Relaxed crystal structures

Sr2ZnHfO5 (Ima2), relaxed in r2SCAN:
{"group": "Ima2", "cell": {"a": 15.314, "b": 5.904, "c": 5.78}, "sites": [["Sr", "8c", 0.1214, 0.0114, 0], ["Hf", "4a", 0, 0, 0.4878], ["Zn", "4b", 0.25, 0.5643, 0.0151], ["O", "4b", 0.25, 0.6478, 0.3431], ["O", "8c", 0.0166, 0.7442, 0.2394], ["O", "8c", 0.1334, 0.0702, 0.4597]]}

Sr2BeTiO5 (Imma), relaxed in r2SCAN:
{"group": "Imma", "cell": {"a": 5.437, "b": 13.92, "c": 5.626}, "sites": [["Sr", "8h", 0, 0.1291, 0.5015], ["Be", "4e", 0, 0.25, 0.086], ["Ti", "4a", 0, 0, 0], ["O", "4c", 0.25, 0.25, 0.25], ["O", "8g", 0.25, 0.0119, 0.25], ["O", "8h", 0, 0.1421, 0.9447]]}

Sr2MgGeO5 (Ima2), relaxed in r2SCAN:
{"group": "Ima2", "cell": {"a": 15.865, "b": 5.746, "c": 5.53}, "sites": [["Sr", "8c", 0.0998, 0.0174, 0], ["Mg", "4a", 0, 0, 0.4988], ["Ge", "4b", 0.25, 0.5721, 0.0319], ["O", "4b", 0.25, 0.6588, 0.354], ["O", "8c", 0.0059, 0.749, 0.2498], ["O", "8c", 0.1539, 0.0565, 0.4841]]}

Sr2ScAlO5 (Ima2), relaxed in r2SCAN:
{"group": "Ima2", "cell": {"a": 14.793, "b": 5.899, "c": 5.668}, "sites": [["Sr", "8c", 0.1147, 0.0177, 0], ["Sc", "4a", 0, 0, 0.4964], ["Al", "4b", 0.25, 0.574, 0.0169], ["O", "4b", 0.25, 0.6982, 0.3065], ["O", "8c", 0.0132, 0.7478, 0.2481], ["O", "8c", 0.1475, 0.0692, 0.4848]]}

Sr2ScO2(BO3) (Ima2), relaxed in HSEsol:
{"group": "Ima2", "cell": {"a": 13.594, "b": 5.734, "c": 5.719}, "sites": [["Sr", "8c", 0.1267, -0.0115, 0], ["Sc", "4a", 0, 0, 0.4882], ["B", "4b", 0.25, 0.5096, 0.0285], ["O", "4b", 0.25, 0.6774, 0.1995], ["O", "8c", 0.0141, 0.7466, 0.2397], ["O", "8c", 0.161, 0.08, 0.4515]]}

Sr2AlCrO5 (Ima2), relaxed in r2SCAN:
{"group": "Ima2", "cell": {"a": 14.624, "b": 5.732, "c": 5.51}, "sites": [["Sr", "8c", 0.1117, 0.0174, 0], ["Cr", "4a", 0, 0, 0.4953], ["Al", "4b", 0.25, 0.5753, 0.0222], ["O", "4b", 0.25, 0.6844, 0.3218], ["O", "8c", 0.0101, 0.7476, 0.2473], ["O", "8c", 0.1433, 0.0589, 0.4854]]}

Sr2YAlO5 (Imma), relaxed in r2SCAN:
{"group": "Imma", "cell": {"a": 5.877, "b": 15.015, "c": 6.077}, "sites": [["Sr", "8h", 0, 0.1211, 0.5042], ["Y", "4a", 0, 0, 0], ["Al", "4e", 0, 0.25, 0.0656], ["O", "4c", 0.25, 0.25, 0.25], ["O", "8g", 0.25, 0.0277, 0.25], ["O", "8h", 0, 0.1521, 0.9112]]}

LiSr2TaO5 (Imma), relaxed in HSEsol:
{"group": "Imma", "cell": {"a": 5.606, "b": 15.369, "c": 5.498}, "sites": [["Li", "4e", 0, 0.25, 0.0406], ["Sr", "8h", 0, 0.1403, 0.4632], ["Ta", "4a", 0, 0, 0], ["O", "4c", 0.25, 0.25, 0.25], ["O", "8g", 0.25, 0.0238, 0.25], ["O", "8h", 0, 0.1224, 0.9162]]}

Sr2InAlO5 (Ima2), relaxed in r2SCAN:
{"group": "Ima2", "cell": {"a": 14.919, "b": 5.993, "c": 5.709}, "sites": [["Sr", "8c", 0.1155, 0.021, 0], ["In", "4a", 0, 0, 0.4955], ["Al", "4b", 0.25, 0.5763, 0.0164], ["O", "4b", 0.25, 0.6962, 0.3078], ["O", "8c", 0.0156, 0.747, 0.2483], ["O", "8c", 0.1506, 0.0737, 0.4802]]}

Sr2CoAlO5 (Ima2), relaxed in r2SCAN:
{"group": "Ima2", "cell": {"a": 15.129, "b": 5.721, "c": 5.39}, "sites": [["Sr", "8c", 0.1126, 0.0201, 0], ["Co", "4a", 0, 0, 0.4862], ["Al", "4b", 0.25, 0.5752, 0.0271], ["O", "4b", 0.25, 0.6701, 0.3401], ["O", "8c", 0.0089, 0.7465, 0.2572], ["O", "8c", 0.147, 0.0588, 0.4816]]}

Sr2MnAlO5 (Ima2), relaxed in SCAN:
{"group": "Ima2", "cell": {"a": 15.911, "b": 5.507, "c": 5.317}, "sites": [["Sr", "8c", 0.1141, 0.0151, 0], ["Mn", "4a", 0, 0, 0.4971], ["Al", "4b", 0.25, 0.5739, 0.0341], ["O", "4b", 0.25, 0.6525, 0.3579], ["O", "8c", 0.0059, 0.7484, 0.2479], ["O", "8c", 0.1501, 0.0503, 0.4815]]}

Sr2MgHfO5 (Ima2), relaxed in HSEsol:
{"group": "Ima2", "cell": {"a": 15.203, "b": 5.892, "c": 5.731}, "sites": [["Sr", "8c", 0.119, 0.0182, 0], ["Hf", "4a", 0, 0, 0.4893], ["Mg", "4b", 0.25, 0.573, 0.027], ["O", "4b", 0.25, 0.6392, 0.3595], ["O", "8c", 0.0156, 0.7443, 0.2413], ["O", "8c", 0.1339, 0.0667, 0.4635]]}

Sr2BeMnO5 (Imma), relaxed in r2SCAN:
{"group": "Imma", "cell": {"a": 5.34, "b": 13.831, "c": 5.534}, "sites": [["Sr", "8h", 0, 0.127, 0.5024], ["Be", "4e", 0, 0.25, 0.0919], ["Mn", "4a", 0, 0, 0], ["O", "4c", 0.25, 0.25, 0.25], ["O", "8g", 0.25, 0.0115, 0.25], ["O", "8h", 0, 0.1393, 0.9471]]}
